Relaxed structures from a DFT study of an O vacancy near the interface of amorphous HfO2 on amorphous InGa3Zn2O8

They can include metastable forms and reference structures, such as a clean host or a free molecule. Learned potentials proposed many of the starting structures, and made any amorphous part.

A periodic cell (Ga30Hf40In10O159Zn20, charge +2), relaxed in r2SCAN:
259
Lattice="11 0 0 0 11 0 0 0 25.96" pbc="T T T"
O 6.29 8.424 0.026
O 0.71 1.226 0.215
Ga 0.887 4.789 0.201
Ga 1.81 9.354 0.522
O 4.26 0.021 0.677
O 4.613 5.785 0.8
In 9.924 2.228 0.915
O 0.428 8.138 0.909
O 3.445 8.465 0.919
Zn 4.728 1.919 0.974
O 10.277 5.84 1.043
O 7.733 10.051 1.288
Zn 7.312 0.9 1.627
O 7.414 5.283 1.709
O 1.852 5.512 1.661
Zn 6.988 8.261 1.825
In 9.815 9.813 1.764
O 1.085 10.407 1.911
Ga 1.442 1.31 2.053
O 6.31 2.567 2.136
Zn 5.691 4.541 2.112
Ga 4.447 9.807 2.102
O 3.17 2.083 2.225
O 0.517 2.953 2.234
Ga 0.607 6.788 2.266
O 8.814 7.8 2.326
O 9.299 0.941 2.44
Ga 8.928 5.889 2.5
In 3.53 6.74 2.452
Zn 2.354 3.832 2.77
O 5.255 8.11 2.876
O 5.756 0.07 3.022
O 1.792 7.868 3.159
O 4.249 4.862 3.387
O 3.338 10.177 3.523
O 10.583 6.042 3.646
Ga 1.49 9.688 3.702
Zn 3.986 1.026 3.751
Zn 6.999 2.451 3.87
O 10.284 9.638 3.875
O 1.166 0.751 4.054
O 8.195 6.01 4.283
In 10.085 0.917 4.417
In 9.058 7.978 4.498
Ga 6.711 10.598 4.493
O 1.946 4.451 4.597
Ga 5.443 7.846 4.743
O 7.099 8.855 4.728
Ga 0.167 4.705 4.775
O 7.976 0.982 4.934
O 3.56 6.943 4.864
O 10.203 3.076 4.962
O 6.482 3.572 5.227
Ga 3.602 5.085 5.165
O 3.62 1.97 5.335
Ga 7.263 5.155 5.57
O 1.585 9.344 5.57
O 5.952 6.417 5.767
O 5.86 0.228 5.997
In 1.856 1.113 6.029
Ga 2.751 8.063 6.085
Zn 4.933 2.879 6.357
O 4.567 8.685 6.365
O 10.687 0.286 6.466
O 9.699 7.908 6.464
O 10.908 5.002 6.652
Zn 10.993 9.311 6.678
Ga 7.436 1.075 6.817
Ga 10.38 3.223 6.805
O 4.052 4.584 6.884
Ga 4.73 10.367 7.132
O 8.134 5.135 7.238
O 0.929 2.416 7.399
Zn 5.506 7.169 7.445
O 3.016 10.966 7.405
O 6.288 2.288 7.617
O 9.023 2.261 7.601
O 1.983 7.466 7.648
Ga 8.873 6.8 7.672
O 8.287 10.719 7.817
Zn 0.828 5.898 8.079
Ga 9.945 0.559 8.219
O 7.28 7.674 8.213
O 0.367 9.906 8.643
O 5.73 10.402 8.646
In 7.649 3.604 8.706
Ga 4.129 4.682 8.829
Ga 7.382 9.433 8.893
Ga 2.202 10.359 8.94
Zn 1.765 2.662 9.035
O 10.154 6.595 9.004
O 4.46 6.665 8.954
O 3.752 2.859 9.121
Zn 5.456 1.501 9.222
Ga 2.73 7.373 9.417
O 5.983 4.662 9.517
O 2.252 5.448 9.51
O 3.391 9.147 9.64
O 1.974 0.795 9.998
O 9.9 0.95 10.051
O 7.153 2.04 10.115
Ga 10.75 8.896 10.118
O 8.947 9.223 10.098
In 6.26 6.636 10.249
O 8.832 4.116 10.463
O 6.412 8.837 10.505
Ga 9.547 5.832 10.609
O 1.2 7.805 10.558
Ga 4.824 9.868 10.722
O 4.822 0.694 10.82
O 1.089 3.135 10.763
Ga 8.303 0.931 11.032
O 8.146 6.84 11.111
Zn 0.527 0.593 11.198
In 3.329 2.03 11.226
Ga 1.788 4.821 11.38
Zn 7.2 3.457 11.593
O 3.528 4.093 11.579
O 10.938 5.334 11.679
Ga 7.959 8.761 11.7
O 5.05 6.71 11.92
O 0.153 9.689 11.863
In 10.232 3.169 12.048
O 7.765 10.635 12.21
O 4.513 9.383 12.44
O 8.316 2.09 12.526
Ga 1.129 8.052 12.501
Ga 4.67 5.082 12.551
O 2.092 6.355 12.777
O 2.787 0.967 12.924
O 10.952 1.342 12.872
O 6.173 4.127 12.968
Zn 5.692 8.076 13.242
O 1.3 3.77 13.317
O 10.571 7.448 13.388
O 7.597 8.182 13.378
Zn 10.363 10.435 13.476
Zn 3.426 10.249 13.654
O 9.7 4.213 13.818
Hf 0.231 5.554 13.863
Hf 7.419 0.806 14.108
Hf 1.576 2.001 14.114
O 2.099 8.636 14.06
O 4.257 5.243 14.385
Zn 8.918 7.444 14.566
O 5.738 2.032 14.718
Hf 3.172 6.954 14.716
O 8.916 10.665 14.751
O 4.917 7.946 15.004
O 0.532 10.8 15.046
Hf 5.713 4.023 15.057
O 8.477 2.137 15.333
O 1.645 5.704 15.344
O 6.117 10.612 15.266
O 3.056 2.479 15.499
O 3.283 10.596 15.545
O 7.319 5.056 15.59
O 10.062 5.965 15.609
O 0.428 2.201 15.773
Hf 9.127 4.094 15.816
Hf 9.956 0.856 16.098
Hf 4.61 0.985 16.118
O 7.944 7.868 16.184
Hf 1.549 9.474 16.168
Hf 6.172 8.873 16.442
O 2.694 7.683 16.606
O 10.99 8.11 16.707
O 5.4 3.973 17.042
O 10.97 4.137 17.052
Hf 0.697 6.216 17.081
Hf 1.847 3.002 17.165
O 10.152 10.388 17.488
O 5.968 1.222 17.602
O 5.482 7.205 17.575
O 8.446 4.291 17.732
Hf 9.147 8.5 17.747
Hf 6.86 5.652 17.804
O 9.54 1.849 17.863
O 3.511 1.873 17.89
O 4.943 9.74 17.922
O 7.512 9.72 17.891
O 2.152 10.081 17.915
O 2.202 4.845 18.007
Hf 3.691 8.096 18.434
O 1.063 1.786 18.578
O 8.254 6.86 18.698
Hf 5.295 2.851 18.789
Hf 10.069 3.668 18.893
O 10.77 5.78 18.912
O 1.672 7.523 18.998
Hf 10.096 0.431 19.231
Hf 6.434 10.953 19.205
Hf 2.703 0.493 19.312
O 6.111 4.775 19.43
O 10.155 8.451 19.551
O 3.858 6.47 19.685
O 6.941 2.101 19.775
Hf 1.808 5.633 19.925
O 4.66 0.936 19.991
O 3.275 9.427 20.104
O 8.39 10.815 20.111
O 0.788 10.812 20.197
O 0.762 3.905 20.301
O 8.898 4.55 20.299
O 9.867 2.099 20.426
O 4.214 3.447 20.429
Hf 9.491 6.524 20.449
Hf 0.99 8.786 20.521
O 6.165 9.739 20.906
O 2.41 1.594 21.122
Hf 7.633 3.263 21.248
Hf 4.776 5.328 21.165
O 0.437 6.792 21.283
O 8.068 7.686 21.325
Hf 0.593 2.264 21.456
O 2.69 5.588 21.759
Hf 8.128 9.63 21.778
Hf 4.41 9.037 21.851
O 10.306 9.451 21.935
Hf 4.253 1.992 21.968
O 6.673 4.907 21.991
O 5.321 7.171 22.026
O 2.311 8.433 22.165
O 6.262 2.137 22.493
O 9.17 5.771 22.538
O 4.278 10.95 22.52
O 8.751 2.771 22.873
O 4.279 3.957 22.906
Hf 7.251 6.686 22.957
O 0.543 3.469 23.06
Hf 1.661 6.761 23.078
O 0.478 0.923 23.174
O 7.159 8.742 23.454
O 8.704 10.749 23.469
Hf 10.709 10.151 23.724
Hf 9.718 4.319 23.775
O 3.235 1.701 24.003
O 0.345 8.19 23.987
O 4.324 8.909 24.012
Hf 7.127 2.235 24.366
O 3.121 6.35 24.445
O 5.809 5.961 24.491
Hf 3.965 10.839 24.545
Hf 1.349 2.188 24.56
O 0.326 5.779 24.564
O 6.106 0.332 24.72
Hf 4.176 4.483 24.763
O 8.417 6.747 24.813
O 8.054 3.982 24.919
O 1.972 10.224 24.9
Hf 7.527 9.951 25.08
Hf 10.198 7.344 25.389
Hf 4.653 7.459 25.362
O 5.462 3.025 25.451
O 10.7 3.488 25.466
O 2.369 3.808 25.469
O 9.629 9.444 25.505
O 8.286 1.328 25.819
Zn 7.248 5.49 25.801

A periodic cell (Ga30Hf40In10O159Zn20, charge +2), relaxed in r2SCAN:
259
Lattice="11 0 0 0 11 0 0 0 25.96" pbc="T T T"
Ga 0.903 4.829 0.123
O 6.231 8.555 0.119
O 0.529 1.292 0.409
Ga 1.772 9.382 0.523
O 4.183 0.027 0.645
O 4.645 5.814 0.836
Zn 4.671 1.917 0.916
O 10.302 5.87 0.931
O 0.389 8.145 0.877
O 3.39 8.471 0.908
In 9.723 2.378 0.966
O 7.887 10.119 1.355
Zn 7.182 0.932 1.645
O 1.866 5.479 1.628
O 7.525 5.031 1.739
In 9.886 9.627 1.734
Zn 6.977 8.394 1.903
O 1.011 10.377 1.961
O 3.055 2.061 2.15
Ga 4.396 9.796 2.056
Ga 1.323 1.334 2.165
O 6.035 2.507 2.243
Zn 5.726 4.472 2.211
Ga 0.569 6.721 2.231
O 8.792 7.777 2.35
O 0.362 3.04 2.375
In 3.498 6.751 2.455
Ga 8.888 5.89 2.559
O 8.84 1.667 2.747
Zn 2.664 3.865 2.691
O 5.192 8.102 2.881
O 5.756 10.963 2.877
O 1.705 7.856 3.122
O 4.243 4.895 3.402
O 10.552 5.75 3.479
O 3.314 10.242 3.486
Zn 4.098 1.089 3.665
Ga 1.531 9.687 3.721
Zn 7.442 2.558 3.762
Ga 0.178 4.069 3.93
O 10.053 9.784 3.869
O 1.048 0.804 4.061
O 8.185 6.135 4.323
Ga 6.628 10.617 4.43
O 1.889 4.313 4.503
In 9.961 0.88 4.594
In 8.93 8.097 4.586
Ga 5.332 7.828 4.745
O 6.966 8.871 4.756
O 3.429 6.871 4.856
O 6.56 3.62 4.983
O 7.909 0.791 5.136
O 10.132 3.069 5.057
O 3.627 2.14 5.157
Ga 3.484 5.01 5.18
Ga 7.236 5.193 5.545
O 1.504 9.255 5.535
O 5.866 6.392 5.723
O 5.54 0.26 5.773
In 1.893 1.352 5.982
Zn 5.09 2.881 6.146
Ga 2.655 7.974 6.106
O 4.474 8.623 6.351
O 9.7 8.003 6.486
O 10.849 0.427 6.58
Ga 10.477 3.528 6.829
O 4.09 4.506 6.841
Zn 10.992 9.408 6.762
Ga 7.099 0.682 6.936
Ga 4.596 10.322 7.045
O 1.153 2.84 7.237
O 7.998 5.167 7.235
O 10.606 5.306 7.176
O 2.942 0.036 7.341
Zn 5.67 7.214 7.417
O 6.346 2.268 7.514
Ga 9.157 6.626 7.608
O 2.011 7.45 7.723
O 9.284 2.487 7.76
O 8.447 10.707 7.807
Ga 9.921 0.773 8.227
O 7.428 7.611 8.22
O 6.003 10.502 8.216
Zn 0.926 5.899 8.346
In 7.708 3.582 8.656
O 0.411 9.814 8.682
Ga 4.191 4.676 8.774
Ga 7.528 9.376 8.849
O 4.549 6.665 8.881
Ga 2.192 10.36 8.901
Zn 1.739 2.687 8.995
O 3.756 2.874 9.134
Zn 5.416 1.653 9.163
O 10.214 6.9 9.237
Ga 2.876 7.418 9.432
O 6.013 4.619 9.51
O 3.545 9.221 9.461
O 2.385 5.474 9.601
O 1.914 0.804 9.949
Ga 10.744 8.695 10.04
O 9.888 0.999 10.089
O 7.14 2.056 10.086
In 6.328 6.626 10.171
O 8.96 9.307 10.164
O 6.398 8.893 10.392
O 8.847 4.176 10.47
O 4.773 0.652 10.636
O 1.412 7.885 10.6
O 1.14 3.157 10.747
Ga 9.542 5.884 10.711
Ga 4.823 9.854 10.752
Ga 8.267 0.93 11.018
Zn 0.478 0.445 11.149
In 3.294 1.994 11.188
O 8.12 6.876 11.184
Ga 1.86 4.809 11.426
Zn 7.248 3.488 11.566
O 3.569 4.024 11.663
O 10.983 5.335 11.69
Ga 7.922 8.82 11.688
O 5.095 6.687 11.852
O 0.111 9.599 11.862
In 10.274 3.136 12.009
O 7.612 10.684 12.2
O 4.489 9.329 12.431
O 8.35 2.092 12.505
Ga 4.744 5.065 12.526
Ga 1.165 8.039 12.504
O 0.006 1.298 12.83
O 2.127 6.327 12.821
O 2.85 0.941 12.921
O 6.256 4.143 12.984
Zn 5.703 8.018 13.217
O 1.319 3.734 13.311
O 10.602 7.408 13.404
O 7.595 8.254 13.384
Zn 10.403 10.402 13.472
Zn 3.443 10.217 13.672
O 9.732 4.18 13.816
Hf 0.26 5.517 13.875
Hf 7.422 0.804 14.087
Hf 1.591 1.958 14.09
O 2.113 8.613 14.082
O 4.313 5.242 14.37
Zn 8.946 7.47 14.527
O 5.746 2.029 14.706
Hf 3.189 6.916 14.721
O 8.939 10.672 14.713
Hf 5.755 4.019 15.049
O 4.932 7.932 14.987
O 0.555 10.787 15.051
O 8.484 2.131 15.336
O 6.13 10.608 15.264
O 1.679 5.653 15.37
O 3.06 2.447 15.492
O 7.351 5.051 15.615
O 10.095 5.94 15.621
O 3.304 10.571 15.558
O 0.426 2.198 15.747
Hf 9.156 4.076 15.817
Hf 9.964 0.846 16.087
Hf 4.618 0.98 16.103
O 7.978 7.874 16.153
Hf 1.564 9.45 16.167
Hf 6.191 8.855 16.419
O 2.714 7.659 16.613
O 0.011 8.091 16.714
O 5.425 3.964 17.047
Hf 1.853 2.985 17.145
O 10.985 4.112 17.069
Hf 0.709 6.192 17.084
O 10.152 10.371 17.479
O 5.967 1.204 17.598
O 5.512 7.179 17.562
O 8.472 4.269 17.748
Hf 9.158 8.484 17.735
Hf 6.878 5.615 17.811
O 9.552 1.831 17.864
O 3.517 1.86 17.883
O 4.965 9.708 17.922
O 7.521 9.699 17.885
O 2.157 10.061 17.92
O 2.213 4.813 18.026
Hf 3.717 8.071 18.428
O 1.073 1.774 18.567
O 8.27 6.843 18.696
Hf 5.292 2.829 18.786
Hf 10.088 3.646 18.907
O 10.79 5.756 18.93
O 1.693 7.496 19.003
Hf 10.091 0.409 19.228
Hf 6.429 10.928 19.19
Hf 2.697 0.485 19.301
O 6.151 4.729 19.461
O 10.168 8.431 19.545
O 3.885 6.446 19.678
O 6.939 2.078 19.767
Hf 1.817 5.604 19.927
O 4.652 0.929 19.987
O 3.29 9.408 20.096
O 8.383 10.791 20.108
O 0.785 10.79 20.196
O 8.922 4.541 20.324
O 9.886 2.073 20.428
O 4.206 3.444 20.429
O 0.768 3.887 20.351
Hf 9.496 6.524 20.455
Hf 1.003 8.767 20.496
O 6.154 9.73 20.909
O 2.396 1.566 21.127
Hf 7.601 3.28 21.22
Hf 4.781 5.325 21.17
O 0.443 6.79 21.292
O 8.062 7.681 21.342
Hf 0.589 2.239 21.491
O 2.706 5.596 21.762
Hf 8.097 9.632 21.786
Hf 4.398 9.036 21.853
O 10.264 9.436 21.936
Hf 4.23 1.99 21.964
O 6.666 4.912 22.02
O 5.309 7.17 22.052
O 2.312 8.45 22.153
O 6.24 2.138 22.477
O 4.275 10.949 22.518
O 9.169 5.781 22.575
O 8.724 2.777 22.845
O 4.267 3.956 22.908
Hf 7.248 6.687 22.979
O 0.548 3.406 23.126
Hf 1.684 6.776 23.068
O 0.43 0.91 23.219
O 7.147 8.743 23.498
O 8.661 10.777 23.469
Hf 10.67 10.129 23.713
Hf 9.724 4.283 23.761
O 3.181 1.696 24.006
O 0.396 8.205 23.992
O 4.262 8.906 24.035
Hf 7.106 2.222 24.341
O 0.332 5.764 24.479
O 5.818 5.965 24.528
O 3.12 6.348 24.48
Hf 3.939 10.847 24.536
O 6.07 0.341 24.719
Hf 1.293 2.105 24.658
Hf 4.16 4.482 24.756
O 8.368 6.726 24.852
O 8.088 3.928 24.955
O 1.884 10.356 24.951
Hf 7.524 9.988 25.105
Hf 10.183 7.31 25.326
O 5.461 3.031 25.41
Hf 4.672 7.46 25.384
O 9.591 9.392 25.448
O 10.69 3.494 25.5
O 2.358 3.77 25.472
O 8.217 1.302 25.847
Zn 7.251 5.423 25.846

A periodic cell (Ga30Hf40In10O159Zn20, charge +2), relaxed in r2SCAN:
259
Lattice="11 0 0 0 11 0 0 0 25.96" pbc="T T T"
O 6.227 8.653 0.156
O 0.383 1.184 0.264
Ga 1.846 9.316 0.497
O 4.152 0.07 0.637
O 4.543 5.843 0.645
Ga 0.777 4.427 0.747
Zn 4.557 1.986 0.848
O 3.494 8.501 0.843
In 9.607 2.287 0.879
O 0.445 8.075 0.942
O 10.317 5.772 1.266
O 8.079 10.177 1.296
In 9.984 9.581 1.667
Zn 7.186 0.91 1.792
O 7.333 4.885 1.831
O 1.874 5.48 1.892
O 1.112 10.386 1.911
Ga 1.295 1.353 1.983
Zn 6.976 8.598 1.961
Ga 4.441 9.788 2
O 2.978 2.124 2.11
O 0.428 3.099 2.12
O 8.698 7.718 2.307
O 5.762 2.134 2.437
Ga 8.761 5.85 2.379
In 3.668 6.601 2.396
Ga 0.735 6.862 2.41
O 8.924 1.611 2.767
O 6.064 10.507 2.761
Zn 5.927 4.018 2.879
O 5.216 7.98 2.907
Zn 2.403 3.763 2.972
O 2.065 7.999 3.027
Zn 4.238 1.281 3.513
O 4.223 4.744 3.479
O 3.511 10.41 3.482
Ga 1.77 9.761 3.65
O 10.138 9.647 3.788
O 1.108 0.825 3.989
O 10.861 6.531 3.985
Zn 8.258 2.697 4.231
O 8.492 5.811 4.266
Ga 6.781 10.525 4.42
In 10.09 0.625 4.513
In 9.13 7.9 4.494
O 1.809 4.35 4.742
Ga 5.45 7.808 4.723
O 6.691 3.59 4.834
O 7.135 8.772 4.798
Ga 0.084 4.957 4.878
O 3.499 6.798 4.93
O 10.057 3.276 5.002
O 3.684 2.182 5.124
O 8.064 0.737 5.158
Ga 3.501 4.968 5.238
Ga 7.357 5.151 5.53
O 1.599 9.307 5.475
O 5.67 0.243 5.709
O 6.037 6.376 5.69
In 1.974 1.303 5.899
Ga 2.703 7.979 6.047
Zn 5.176 2.849 6.1
O 4.544 8.606 6.318
O 10.861 0.351 6.519
O 9.711 7.963 6.494
Zn 0.071 9.322 6.715
Ga 10.492 3.303 6.833
O 10.862 5.131 6.754
Ga 7.192 0.669 6.92
O 4.242 4.494 6.854
Ga 4.665 10.327 6.948
O 8.143 5.125 7.215
O 3.018 0.028 7.308
O 1.158 2.647 7.251
Zn 5.568 7.109 7.378
O 6.425 2.267 7.46
Ga 8.941 6.775 7.662
O 1.956 7.51 7.658
O 9.291 2.365 7.796
O 8.462 10.642 7.833
Ga 9.999 0.624 8.245
Zn 0.842 5.924 8.192
O 7.315 7.626 8.205
O 5.995 10.547 8.204
In 7.737 3.553 8.68
O 0.413 9.902 8.653
Ga 4.206 4.644 8.774
O 4.49 6.636 8.883
Ga 7.473 9.386 8.86
Ga 2.245 10.39 8.872
Zn 1.768 2.667 9.007
Zn 5.441 1.584 9.112
O 3.789 2.845 9.123
O 10.156 6.636 9.065
Ga 2.785 7.388 9.389
O 6.039 4.631 9.465
O 2.29 5.461 9.512
O 3.494 9.178 9.505
O 1.97 0.808 9.95
O 9.902 0.904 10.105
O 7.133 2.02 10.07
Ga 10.787 8.89 10.121
O 8.972 9.186 10.128
In 6.269 6.622 10.193
O 6.387 8.899 10.392
O 8.82 4.122 10.493
O 4.787 0.629 10.623
Ga 9.521 5.845 10.65
O 1.293 7.853 10.554
O 1.085 3.144 10.723
Ga 4.792 9.832 10.775
Ga 8.276 0.922 11.027
O 8.101 6.843 11.12
Zn 0.553 0.579 11.197
In 3.361 2.011 11.194
Ga 1.795 4.812 11.379
Zn 7.193 3.467 11.581
O 3.532 4.075 11.578
O 10.946 5.344 11.669
Ga 7.93 8.774 11.689
O 5.054 6.719 11.864
O 0.174 9.683 11.868
In 10.23 3.156 12.036
O 7.683 10.636 12.193
O 8.297 2.083 12.509
Ga 4.665 5.098 12.532
Ga 1.144 8.05 12.504
O 4.502 9.366 12.471
O 2.095 6.354 12.784
O 2.819 0.969 12.899
O 10.973 1.343 12.863
O 6.147 4.117 12.955
O 1.299 3.771 13.292
Zn 5.689 8.031 13.26
O 10.567 7.447 13.367
O 7.585 8.189 13.364
Zn 10.38 10.441 13.477
Zn 3.416 10.243 13.692
O 9.695 4.21 13.8
Hf 0.219 5.554 13.856
Hf 7.399 0.808 14.112
Hf 1.595 2.01 14.103
O 2.093 8.641 14.065
O 4.248 5.27 14.363
Zn 8.914 7.472 14.568
O 5.726 2.037 14.719
Hf 3.149 6.959 14.736
O 8.917 10.682 14.729
O 4.894 7.958 15.007
Hf 5.673 4.027 15.062
O 0.524 10.803 15.051
O 8.464 2.146 15.325
O 6.103 10.621 15.283
O 1.619 5.704 15.352
O 3.058 2.51 15.486
O 7.276 5.064 15.573
O 10.027 5.98 15.586
O 3.265 10.615 15.565
O 0.429 2.209 15.748
Hf 9.085 4.115 15.802
Hf 9.945 0.873 16.097
Hf 4.59 1.009 16.131
O 7.921 7.926 16.165
Hf 1.516 9.479 16.192
Hf 6.138 8.885 16.473
O 2.668 7.697 16.617
O 10.956 8.118 16.708
O 5.366 3.962 17.048
O 10.922 4.143 17.037
Hf 0.651 6.221 17.087
Hf 1.812 3.02 17.159
O 10.108 10.401 17.486
O 5.919 1.215 17.63
O 5.444 7.193 17.571
O 8.403 4.293 17.712
Hf 6.808 5.634 17.832
Hf 9.104 8.517 17.756
O 3.462 1.89 17.888
O 9.499 1.855 17.861
O 7.467 9.727 17.934
O 2.095 10.123 17.919
O 2.151 4.855 18.016
O 4.911 9.723 17.965
Hf 3.653 8.09 18.456
O 1.011 1.82 18.566
O 8.202 6.867 18.685
Hf 5.237 2.849 18.822
Hf 10.024 3.675 18.892
O 10.715 5.787 18.902
O 1.628 7.527 18.996
Hf 10.029 0.437 19.243
Hf 2.632 0.528 19.329
Hf 6.38 10.963 19.257
O 6.075 4.757 19.457
O 10.105 8.464 19.555
O 3.818 6.484 19.712
O 6.888 2.093 19.792
Hf 1.746 5.639 19.937
O 4.586 0.965 19.995
O 3.207 9.446 20.101
O 0.717 10.82 20.202
O 8.348 10.809 20.157
O 0.683 3.924 20.329
O 8.83 4.561 20.27
O 9.8 2.11 20.436
Hf 9.428 6.54 20.45
O 4.153 3.482 20.458
Hf 0.943 8.79 20.528
O 6.116 9.789 20.995
O 2.312 1.649 21.119
Hf 4.701 5.359 21.231
Hf 7.562 3.306 21.25
O 0.379 6.799 21.272
O 8.002 7.715 21.322
Hf 0.495 2.294 21.505
O 2.623 5.584 21.761
Hf 8.088 9.64 21.84
Hf 4.322 9.071 21.86
Hf 4.134 2.065 22.008
O 6.599 4.927 22.021
O 10.265 9.412 21.982
O 5.27 7.212 22.068
O 2.244 8.434 22.157
O 4.128 0.006 22.497
O 6.145 2.175 22.47
O 9.094 5.776 22.488
O 8.613 2.865 22.919
O 4.184 4.019 22.974
Hf 7.241 6.682 22.979
O 0.416 3.459 23.13
Hf 1.59 6.741 23.096
O 0.412 0.92 23.199
O 8.687 10.789 23.511
O 7.248 8.689 23.59
Hf 10.705 10.109 23.76
Hf 9.594 4.421 23.895
O 3.096 1.759 24.041
O 4.269 8.974 23.988
O 0.403 8.185 24.066
Hf 6.991 2.242 24.342
O 3.109 6.423 24.413
O 0.222 5.761 24.452
O 5.853 6.009 24.499
Hf 3.887 10.894 24.524
O 6.016 0.342 24.645
Hf 1.181 2.2 24.608
Hf 3.995 4.552 24.859
O 8.492 6.388 24.874
O 1.869 10.284 24.923
O 8.036 3.825 25.133
Hf 7.545 10.063 25.15
Hf 4.729 7.524 25.299
O 5.387 3.097 25.433
Hf 10.224 7.214 25.389
O 9.601 9.286 25.427
O 10.607 3.514 25.529
O 2.243 3.793 25.605
O 8.051 1.259 25.864
Zn 6.988 5.25 25.921
